Relaxed structures from a DFT study of NbI3 adsorbed on Si-terminated NbSi2(10-12)

They can include metastable forms and reference structures, such as a clean host or a free molecule. Learned potentials proposed many of the starting structures, and made any amorphous part.

A slab (I3Nb28Si60), relaxed in rev-vdW-DF2 with the first 45 atoms held:
91
Lattice="14.3393 0 0 -4.658 10.7008 0 0 0 25" pbc="T T F"
Si 10.837 1.617 6
Si 6.56 2.243 6.037
Si -0.275 5.184 6
Si 9.787 5.81 6.037
Si 2.952 8.751 6
Si -1.325 9.377 6.037
Si 13.782 0.504 6.487
Si 2.67 4.071 6.487
Si 5.897 7.638 6.487
Nb 8.364 0.541 6.881
Si 4.105 1.081 6.863
Nb 11.592 4.108 6.881
Si 7.332 4.648 6.863
Nb 0.479 7.674 6.881
Si 10.559 8.215 6.863
Nb 0.284 2.986 7.313
Nb 3.511 6.553 7.313
Nb 6.738 10.12 7.313
Nb 1.702 0.082 7.744
Nb 4.929 3.648 7.744
Nb 8.156 7.215 7.744
Si 9.119 3.031 7.763
Si -1.993 6.598 7.763
Si 1.234 10.165 7.763
Si 12.238 1.901 8.138
Si 1.126 5.468 8.138
Si 4.353 9.035 8.138
Si 6.803 2.023 8.588
Si 2.526 2.649 8.626
Si 10.03 5.59 8.588
Si 5.753 6.216 8.626
Si -1.082 9.157 8.588
Si 8.981 9.783 8.626
Si 9.748 0.911 9.076
Si -1.364 4.478 9.076
Si 1.863 8.045 9.076
Nb 4.331 0.947 9.47
Si 0.071 1.487 9.451
Nb 7.558 4.514 9.47
Si 3.298 5.054 9.451
Nb 10.785 8.081 9.47
Si 6.525 8.621 9.451
Nb 10.589 3.393 9.901
Nb -0.523 6.96 9.901
Nb 2.704 10.526 9.901
Si 5.079 3.421 10.308
Nb 0.893 4.05 10.321
Si 8.297 6.985 10.318
Nb 4.112 7.628 10.319
Si -2.79 10.573 10.318
Nb 12.02 0.526 10.435
Si 8.179 2.305 10.701
Si 11.444 5.865 10.742
Si 0.336 9.441 10.736
Si 1.726 6.62 11.146
Si 9.275 9.545 11.12
Si 2.741 2.432 11.235
Si 12.874 3.134 11.171
Si 5.956 5.998 11.234
Si 4.965 10.218 11.215
Si 5.697 1.348 11.692
Si 8.945 4.902 11.723
Si -2.14 8.454 11.683
Nb 0.351 1.378 12.018
Nb 3.549 4.93 12.013
Si 10.294 1.9 12.11
Si -0.69 5.423 12.073
Nb 6.742 8.488 12.058
Si 2.563 9.056 12.22
Nb 3.353 0.214 12.406
Nb 6.566 3.78 12.393
Nb 9.782 7.366 12.417
Nb 7.932 0.889 12.885
Nb 11.203 4.425 12.94
Nb 0.099 8.009 12.928
Si 1.157 3.88 13.027
Si 4.329 7.397 12.951
Si 12.407 1.96 13.214
Si 4.149 2.643 13.224
Si 7.403 6.181 13.215
Si 8.183 10.353 13.178
Si -3.695 9.797 13.262
Si 1.951 6.225 13.547
Si 8.844 3.285 13.579
Si -2.373 6.868 13.61
Si 4.872 9.727 13.608
Si 1.008 10.493 13.594
Nb -0.358 5.627 14.618
I 12.024 3.892 15.705
I -0.254 8.248 15.842
I 1.522 4.905 16.579

A slab (I3Nb28Si60), relaxed in rev-vdW-DF2 with the first 45 atoms held:
91
Lattice="14.3393 0 0 -4.658 10.7008 0 0 0 25" pbc="T T F"
Si 10.837 1.617 6
Si 6.56 2.243 6.037
Si -0.275 5.184 6
Si 9.787 5.81 6.037
Si 2.952 8.751 6
Si -1.325 9.377 6.037
Si 13.782 0.504 6.487
Si 2.67 4.071 6.487
Si 5.897 7.638 6.487
Nb 8.364 0.541 6.881
Si 4.105 1.081 6.863
Nb 11.592 4.108 6.881
Si 7.332 4.648 6.863
Nb 0.479 7.674 6.881
Si 10.559 8.215 6.863
Nb 0.284 2.986 7.313
Nb 3.511 6.553 7.313
Nb 6.738 10.12 7.313
Nb 1.702 0.082 7.744
Nb 4.929 3.648 7.744
Nb 8.156 7.215 7.744
Si 9.119 3.031 7.763
Si -1.993 6.598 7.763
Si 1.234 10.165 7.763
Si 12.238 1.901 8.138
Si 1.126 5.468 8.138
Si 4.353 9.035 8.138
Si 6.803 2.023 8.588
Si 2.526 2.649 8.626
Si 10.03 5.59 8.588
Si 5.753 6.216 8.626
Si -1.082 9.157 8.588
Si 8.981 9.783 8.626
Si 9.748 0.911 9.076
Si -1.364 4.478 9.076
Si 1.863 8.045 9.076
Nb 4.331 0.947 9.47
Si 0.071 1.487 9.451
Nb 7.558 4.514 9.47
Si 3.298 5.054 9.451
Nb 10.785 8.081 9.47
Si 6.525 8.621 9.451
Nb 10.589 3.393 9.901
Nb -0.523 6.96 9.901
Nb 2.704 10.526 9.901
Nb 11.997 0.492 10.319
Si 5.096 3.441 10.318
Si 8.307 6.987 10.308
Nb 4.121 7.616 10.32
Si -2.815 10.551 10.318
Nb 0.908 4.094 10.436
Si 8.22 2.31 10.735
Si 11.407 5.873 10.702
Si 0.329 9.432 10.745
Si 2.822 2.413 11.118
Si 12.85 3.082 11.213
Si 5.968 6 11.238
Si 1.76 6.701 11.172
Si 9.184 9.565 11.232
Si 4.955 10.19 11.157
Si 5.746 1.323 11.683
Si 8.924 4.913 11.695
Si -2.168 8.469 11.727
Nb 3.578 4.944 12.017
Nb 6.779 8.499 12.013
Nb 0.289 1.354 12.059
Si -0.818 5.468 12.113
Si 2.529 8.982 12.059
Si 10.448 1.919 12.217
Nb 3.323 0.237 12.421
Nb 6.579 3.78 12.407
Nb 9.793 7.346 12.394
Nb 7.988 0.861 12.912
Nb 11.16 4.455 12.883
Nb 0.088 7.988 12.944
Si 12.212 0.266 12.953
Si 4.378 7.482 13.018
Si 1.728 3.22 13.175
Si 1.298 5.527 13.217
Si 7.379 6.207 13.223
Si -3.715 9.747 13.217
Si 4.186 2.667 13.258
Si 12.762 2.6 13.606
Si 8.899 3.345 13.59
Si -2.267 6.853 13.586
Si 5.216 9.794 13.612
Si 0.848 10.431 13.596
Nb 2.859 9.2 14.573
I 0.952 7.467 15.728
I 7.475 1.122 15.812
I 5.109 8.784 16.352

A slab (I3Nb28Si60), relaxed in rev-vdW-DF2 with the first 45 atoms held:
91
Lattice="14.3393 0 0 -4.658 10.7008 0 0 0 25" pbc="T T F"
Si 10.837 1.617 6
Si 6.56 2.243 6.037
Si -0.275 5.184 6
Si 9.787 5.81 6.037
Si 2.952 8.751 6
Si -1.325 9.377 6.037
Si 13.782 0.504 6.487
Si 2.67 4.071 6.487
Si 5.897 7.638 6.487
Nb 8.364 0.541 6.881
Si 4.105 1.081 6.863
Nb 11.592 4.108 6.881
Si 7.332 4.648 6.863
Nb 0.479 7.674 6.881
Si 10.559 8.215 6.863
Nb 0.284 2.986 7.313
Nb 3.511 6.553 7.313
Nb 6.738 10.12 7.313
Nb 1.702 0.082 7.744
Nb 4.929 3.648 7.744
Nb 8.156 7.215 7.744
Si 9.119 3.031 7.763
Si -1.993 6.598 7.763
Si 1.234 10.165 7.763
Si 12.238 1.901 8.138
Si 1.126 5.468 8.138
Si 4.353 9.035 8.138
Si 6.803 2.023 8.588
Si 2.526 2.649 8.626
Si 10.03 5.59 8.588
Si 5.753 6.216 8.626
Si -1.082 9.157 8.588
Si 8.981 9.783 8.626
Si 9.748 0.911 9.076
Si -1.364 4.478 9.076
Si 1.863 8.045 9.076
Nb 4.331 0.947 9.47
Si 0.071 1.487 9.451
Nb 7.558 4.514 9.47
Si 3.298 5.054 9.451
Nb 10.785 8.081 9.47
Si 6.525 8.621 9.451
Nb 10.589 3.393 9.901
Nb -0.523 6.96 9.901
Nb 2.704 10.526 9.901
Nb 12.008 0.509 10.328
Si 5.089 3.424 10.312
Nb 0.894 4.05 10.306
Si 8.299 6.99 10.308
Nb 4.114 7.629 10.325
Si -2.788 10.565 10.312
Si 8.223 2.302 10.716
Si 11.443 5.857 10.746
Si 0.343 9.435 10.751
Si 2.745 2.424 11.217
Si 12.836 3.06 11.164
Si 1.724 6.635 11.167
Si 9.175 9.577 11.249
Si 4.951 10.202 11.183
Si 5.959 6.006 11.257
Si 5.709 1.338 11.693
Si 8.952 4.903 11.715
Si -2.126 8.471 11.669
Nb 0.342 1.39 12.024
Nb 3.539 4.933 12.023
Si -0.689 5.432 12.035
Nb 6.766 8.518 12.052
Si 10.483 1.89 12.245
Si 2.561 9.051 12.231
Nb 3.36 0.218 12.406
Nb 6.59 3.779 12.399
Nb 9.799 7.36 12.389
Nb 7.954 0.887 12.881
Si 12.29 0.279 12.963
Si 1.144 3.865 12.99
Nb 11.243 4.46 12.986
Si 4.357 7.42 12.953
Nb 0.09 7.995 12.974
Si 4.155 2.649 13.208
Si 7.431 6.202 13.219
Si -3.671 9.776 13.19
Si 13.088 2.727 13.557
Si 8.882 3.258 13.55
Si 1.882 6.182 13.562
Si -2.368 6.931 13.593
Si 4.988 9.818 13.597
Si 1.023 10.486 13.607
Nb -0.535 5.419 14.587
I 11.269 4.771 15.947
I -0.105 8.02 15.936
I 0.876 4.074 16.564

A slab (I3Nb28Si60), relaxed in rev-vdW-DF2 with the first 45 atoms held:
91
Lattice="14.3393 0 0 -4.658 10.7008 0 0 0 25" pbc="T T F"
Si 10.837 1.617 6
Si 6.56 2.243 6.037
Si -0.275 5.184 6
Si 9.787 5.81 6.037
Si 2.952 8.751 6
Si -1.325 9.377 6.037
Si 13.782 0.504 6.487
Si 2.67 4.071 6.487
Si 5.897 7.638 6.487
Nb 8.364 0.541 6.881
Si 4.105 1.081 6.863
Nb 11.592 4.108 6.881
Si 7.332 4.648 6.863
Nb 0.479 7.674 6.881
Si 10.559 8.215 6.863
Nb 0.284 2.986 7.313
Nb 3.511 6.553 7.313
Nb 6.738 10.12 7.313
Nb 1.702 0.082 7.744
Nb 4.929 3.648 7.744
Nb 8.156 7.215 7.744
Si 9.119 3.031 7.763
Si -1.993 6.598 7.763
Si 1.234 10.165 7.763
Si 12.238 1.901 8.138
Si 1.126 5.468 8.138
Si 4.353 9.035 8.138
Si 6.803 2.023 8.588
Si 2.526 2.649 8.626
Si 10.03 5.59 8.588
Si 5.753 6.216 8.626
Si -1.082 9.157 8.588
Si 8.981 9.783 8.626
Si 9.748 0.911 9.076
Si -1.364 4.478 9.076
Si 1.863 8.045 9.076
Nb 4.331 0.947 9.47
Si 0.071 1.487 9.451
Nb 7.558 4.514 9.47
Si 3.298 5.054 9.451
Nb 10.785 8.081 9.47
Si 6.525 8.621 9.451
Nb 10.589 3.393 9.901
Nb -0.523 6.96 9.901
Nb 2.704 10.526 9.901
Nb 12 0.494 10.325
Si 5.101 3.427 10.305
Nb 0.896 4.077 10.325
Si 8.315 6.991 10.31
Nb 4.124 7.616 10.295
Si -2.814 10.556 10.312
Si 8.226 2.307 10.748
Si 11.449 5.871 10.72
Si 0.323 9.427 10.738
Si 2.718 2.442 11.241
Si 12.84 3.074 11.185
Si 5.975 5.993 11.218
Si 1.715 6.611 11.169
Si 9.19 9.58 11.249
Si 4.958 10.197 11.182
Si 5.75 1.341 11.685
Si 8.93 4.897 11.703
Si -2.169 8.468 11.714
Nb 0.318 1.388 12.049
Nb 3.576 4.948 12.021
Nb 6.775 8.508 12.034
Si 2.52 8.971 11.993
Si 10.458 1.899 12.219
Si -0.63 5.455 12.269
Nb 3.333 0.227 12.404
Nb 6.577 3.779 12.399
Nb 9.799 7.348 12.397
Nb 7.979 0.816 12.923
Nb 11.173 4.444 12.873
Si 4.391 7.506 12.928
Si 12.276 0.258 12.959
Si 1.171 3.875 12.96
Nb 0.102 8.009 12.982
Si 4.174 2.649 13.186
Si 7.384 6.2 13.21
Si -3.695 9.767 13.224
Si -2.253 6.83 13.543
Si 12.846 2.656 13.594
Si 8.919 3.297 13.591
Si 2.149 6.404 13.574
Si 0.862 10.466 13.572
Si 5.142 9.763 13.706
Nb 2.661 8.917 14.496
I 7.027 0.916 15.748
I 0.296 7.967 15.966
I 5.022 8.742 16.286

A slab (I3Nb28Si60), relaxed in rev-vdW-DF2 with the first 45 atoms held:
91
Lattice="14.3393 0 0 -4.658 10.7008 0 0 0 25" pbc="T T F"
Si 10.837 1.617 6
Si 6.56 2.243 6.037
Si -0.275 5.184 6
Si 9.787 5.81 6.037
Si 2.952 8.751 6
Si -1.325 9.377 6.037
Si 13.782 0.504 6.487
Si 2.67 4.071 6.487
Si 5.897 7.638 6.487
Nb 8.364 0.541 6.881
Si 4.105 1.081 6.863
Nb 11.592 4.108 6.881
Si 7.332 4.648 6.863
Nb 0.479 7.674 6.881
Si 10.559 8.215 6.863
Nb 0.284 2.986 7.313
Nb 3.511 6.553 7.313
Nb 6.738 10.12 7.313
Nb 1.702 0.082 7.744
Nb 4.929 3.648 7.744
Nb 8.156 7.215 7.744
Si 9.119 3.031 7.763
Si -1.993 6.598 7.763
Si 1.234 10.165 7.763
Si 12.238 1.901 8.138
Si 1.126 5.468 8.138
Si 4.353 9.035 8.138
Si 6.803 2.023 8.588
Si 2.526 2.649 8.626
Si 10.03 5.59 8.588
Si 5.753 6.216 8.626
Si -1.082 9.157 8.588
Si 8.981 9.783 8.626
Si 9.748 0.911 9.076
Si -1.364 4.478 9.076
Si 1.863 8.045 9.076
Nb 4.331 0.947 9.47
Si 0.071 1.487 9.451
Nb 7.558 4.514 9.47
Si 3.298 5.054 9.451
Nb 10.785 8.081 9.47
Si 6.525 8.621 9.451
Nb 10.589 3.393 9.901
Nb -0.523 6.96 9.901
Nb 2.704 10.526 9.901
Nb 12.008 0.51 10.326
Si 5.088 3.424 10.31
Nb 0.896 4.05 10.295
Si 8.298 6.989 10.311
Nb 4.115 7.628 10.325
Si -2.784 10.561 10.305
Si 8.222 2.304 10.72
Si 11.436 5.861 10.738
Si 0.34 9.441 10.748
Si 2.748 2.426 11.218
Si 12.827 3.044 11.169
Si 5.963 6.013 11.249
Si 1.731 6.63 11.182
Si 9.172 9.576 11.241
Si 4.955 10.207 11.185
Si 5.703 1.33 11.703
Si 8.944 4.901 11.714
Si -2.135 8.476 11.686
Nb 0.349 1.382 12.021
Nb 3.548 4.942 12.033
Si -0.706 5.404 11.994
Nb 6.773 8.522 12.048
Si 2.573 9.033 12.22
Si 10.481 1.889 12.268
Nb 3.349 0.212 12.399
Nb 6.572 3.781 12.397
Nb 9.787 7.361 12.403
Nb 7.946 0.877 12.874
Si 1.165 3.938 12.929
Nb 0.094 7.95 12.924
Si 12.282 0.31 12.96
Nb 11.213 4.442 12.982
Si 4.391 7.393 12.959
Si 4.157 2.634 13.209
Si 7.418 6.201 13.224
Si -3.711 9.783 13.186
Si 8.86 3.264 13.544
Si -1.078 2.838 13.574
Si -2.366 6.898 13.572
Si 4.963 9.791 13.593
Si 1.033 10.431 13.591
Si 1.914 6.195 13.706
Nb -0.566 5.35 14.496
I -0.856 8.05 15.749
I 11.408 4.403 15.966
I 1.79 5.168 16.288
